Relaxed crystal structures

Ca2CdWO6 (P21/c), relaxed in r2SCAN:
{"group": "P2_1/c", "cell": {"a": 5.5, "b": 5.792, "c": 9.606, "beta": 124.33}, "sites": [["Ca", "4e", 0.2266, 0.0611, 0.7442], ["Cd", "2a", 0, 0, 0], ["W", "2d", 0.5, 0, 0.5], ["O", "4e", 0.1642, 0.1759, 0.4495], ["O", "4e", 0.2626, 0.7242, 0.4293], ["O", "4e", 0.3899, 0.0526, 0.2735]]}

CaCdSi2O6 (C2/c), relaxed in r2SCAN:
{"group": "C2/c", "cell": {"a": 10.085, "b": 9.431, "c": 5.275, "beta": 103.42}, "sites": [["Cd", "4e", 0, 0.9046, 0.25], ["Ca", "4e", 0, 0.3034, 0.25], ["Si", "8f", 0.2887, 0.0904, 0.2396], ["O", "8f", 0.1251, 0.0988, 0.168], ["O", "8f", 0.3663, 0.2331, 0.3398], ["O", "8f", 0.3445, 0.0251, 0.9872]]}

CaCd(SeO3)2 (P21/c), relaxed in r2SCAN:
{"group": "P2_1/n", "cell": {"a": 5.335, "b": 6.384, "c": 8.223, "beta": 90.14}, "sites": [["Cd", "2b", 0.5, 0, 0], ["Ca", "2c", 0.5, 0, 0.5], ["Se", "4e", 0.983, 0.0286, 0.2486], ["O", "4e", 0.2961, 0.0853, 0.2469], ["O", "4e", 0.8666, 0.1717, 0.0888], ["O", "4e", 0.8738, 0.1742, 0.4094]]}

SrCdSi2O6 (C2/c), relaxed in r2SCAN:
{"group": "C2/c", "cell": {"a": 10.163, "b": 9.707, "c": 5.285, "beta": 102.48}, "sites": [["Cd", "4e", 0, 0.9018, 0.25], ["Sr", "4e", 0, 0.309, 0.25], ["Si", "8f", 0.2843, 0.0886, 0.227], ["O", "8f", 0.1227, 0.0906, 0.1635], ["O", "8f", 0.3583, 0.231, 0.3078], ["O", "8f", 0.3416, 0.0177, 0.9815]]}

CaCd(SeO3)2 (R-3), relaxed in r2SCAN:
{"group": "R-3", "cell": {"a": 5.439, "c": 16.667}, "sites": [["Ca", "3a", 0, 0, 0], ["Cd", "3b", 0, 0, 0.5], ["Se", "6c", 0, 0, 0.2848], ["O", "18f", 0.2956, 1.0116, 0.2447]]}

BaCdSi2O6 (C2/c), relaxed in r2SCAN:
{"group": "C2/c", "cell": {"a": 10.216, "b": 10.09, "c": 5.309, "beta": 101.34}, "sites": [["Cd", "4e", 0, 0.8989, 0.25], ["Ba", "4e", 0, 0.3083, 0.25], ["Si", "8f", 0.2806, 0.0855, 0.2091], ["O", "8f", 0.1203, 0.0811, 0.1534], ["O", "8f", 0.3522, 0.2251, 0.2715], ["O", "8f", 0.3368, 0.0111, 0.9687]]}
